Relaxed point defects in HfRaN2 (I-42d)

Each is one defect in a periodic cell, named by the atoms that it adds and removes. Nearby atoms may have rearranged, and its site needn't be the most stable one. Unless it was free, the lattice is the bulk crystal's, which may come from another functional.

One N vacancy (Hf16N31Ra16, net moment 1 μB), relaxed in r2SCAN:
63
Lattice="-12.1004 0 0 0 -12.1004 0 6.0502 6.0502 8.777" pbc="T T T"
Ra -9.06 -9 0.045
Hf -6.097 -6.086 0.045
Hf -12.088 -6.034 0.007
Ra -3.09 -2.975 0.117
Hf -0.117 0.049 0.103
N -0.89 -1.608 1.006
N -6.909 -1.482 0.995
N -5.104 -10.588 1.097
N -11.216 -4.538 1.097
N -5.32 -4.538 1.097
N -6.909 -7.593 1.199
N -0.89 -7.467 1.188
Hf -0.117 -9.124 2.091
Ra -3.09 -6.1 2.077
Hf -6.097 -2.99 2.149
Ra -9.06 -0.076 2.149
Hf 0.013 -3.042 2.187
Hf -5.957 -9.102 2.251
Ra -9.119 -6.068 2.292
Ra -3.024 0.084 2.403
N -10.279 -8.819 2.59
N -4.457 -2.232 3.124
N -4.475 -8.177 3.315
N -1.449 -3.941 3.338
N -7.568 -3.794 3.338
N 1.505 -2.136 3.28
N -7.311 2.081 3.505
N -1.328 2.47 3.658
Hf -9.053 2.885 4.186
Ra -6.055 -5.987 4.322
Hf -3.024 -3.066 4.336
Hf 2.978 -3.006 4.416
Ra 0.041 0.074 4.394
Ra -0.198 -6.062 4.508
Ra -6.085 -0.138 4.468
Hf -3.07 3.069 4.557
N -8.522 -7.431 5.008
N -2.257 -1.463 5.355
N -3.87 -4.544 5.495
N 2.065 -4.502 5.496
N -3.985 1.477 5.476
N 2.18 1.518 5.476
N 3.793 -1.562 5.617
N -2.472 -7.694 5.964
Hf 2.98 -6.094 6.414
Ra -0.034 -2.887 6.504
Ra -6.248 3.037 6.463
Ra -6.009 -3.099 6.578
Hf -3.072 -0.019 6.555
Hf 3.026 0.041 6.636
Ra -0.005 2.962 6.649
Hf -3.003 -5.91 6.785
N 4.723 -5.495 7.313
N -1.261 -5.107 7.466
N -1.517 0.769 7.634
N 4.601 0.916 7.633
N -4.545 -0.889 7.692
N 1.575 5.152 7.656
N 1.593 -0.793 7.847
N -4.228 -6.306 8.382
Ra 3.026 -3.109 8.569
Hf 0.093 -6.024 8.72
Ra -3.069 3.043 8.679
